Relaxed crystal structures

MgIn2F8 (C2/m), relaxed in r2SCAN+rVV10:
{"group": "C2/m", "cell": {"a": 8.793, "b": 6.624, "c": 4.762, "beta": 106.38}, "sites": [["Mg", "2a", 0, 0, 0], ["In", "4i", 0.3222, 0, 0.5816], ["F", "4i", 0.1435, 0, 0.7696], ["F", "4i", 0.4278, 0, 0.2303], ["F", "8j", 0.1445, 0.1949, 0.2697]]}

MgGa2H2F6 (P-3m1), relaxed in r2SCAN+rVV10:
{"group": "P-3m1", "cell": {"a": 5.586, "c": 5.709}, "sites": [["Mg", "1a", 0, 0, 0], ["Ga", "2d", "1/3", "2/3", 0.3402], ["H", "2d", "1/3", "2/3", 0.6069], ["F", "6i", 0.1658, 0.8342, 0.1983]]}

MgGa2H2F6 (C2/m), relaxed in r2SCAN+rVV10:
{"group": "C2/m", "cell": {"a": 8.94, "b": 6.034, "c": 4.595, "beta": 101.25}, "sites": [["Mg", "2a", 0, 0, 0], ["Ga", "4i", 0.2908, 0, 0.5113], ["F", "4i", 0.1604, 0, 0.7728], ["H", "4i", 0.3897, 0, 0.2781], ["F", "8j", 0.1273, 0.2193, 0.2749]]}

MgIn2H2F6 (C2/m), no spin, relaxed in r2SCAN+rVV10:
{"group": "C2/m", "cell": {"a": 9.085, "b": 6.471, "c": 4.617, "beta": 100.28}, "sites": [["Mg", "2a", 0, 0, 0], ["In", "4i", 0.3075, 0, 0.4964], ["F", "4i", 0.1667, 0, 0.7932], ["H", "4i", 0.4117, 0, 0.2251], ["F", "8j", 0.1222, 0.2074, 0.2751]]}

CaMgF4 (C2/c), relaxed in r2SCAN+rVV10:
{"group": "C2/c", "cell": {"a": 6.872, "b": 10.77, "c": 5.057, "beta": 129.47}, "sites": [["Ca", "4e", 0, 0.1373, 0.25], ["Mg", "4e", 0, 0.5884, 0.25], ["F", "8f", 0.1501, 0.2899, 0.6511], ["F", "8f", 0.2376, 0.4712, 0.2334]]}

MgTiF6 (R-3), relaxed in r2SCAN+rVV10:
{"group": "R-3", "cell": {"a": 5.047, "c": 13.368}, "sites": [["Mg", "3a", 0, 0, 0], ["Ti", "3b", 0, 0, 0.5], ["F", "18f", 0.0097, 0.3936, 0.2476]]}

CsMgPdF5 (Imma), relaxed in PBE0:
{"group": "Imma", "cell": {"a": 6.719, "b": 7.452, "c": 10.616}, "sites": [["Cs", "4e", 0, 0.25, 0.6245], ["Mg", "4a", 0, 0, 0], ["Pd", "4c", 0.25, 0.25, 0.25], ["F", "4e", 0, 0.25, 0.936], ["F", "16j", 0.2184, 0.0624, 0.1218]]}

Mg2SnF6 (P-31m), relaxed in r2SCAN+rVV10:
{"group": "P-31m", "cell": {"a": 5.23, "c": 5.067}, "sites": [["Mg", "2c", "1/3", "2/3", 0], ["Sn", "1b", 0, 0, 0.5], ["F", "6k", 0.3685, 0, 0.2119]]}
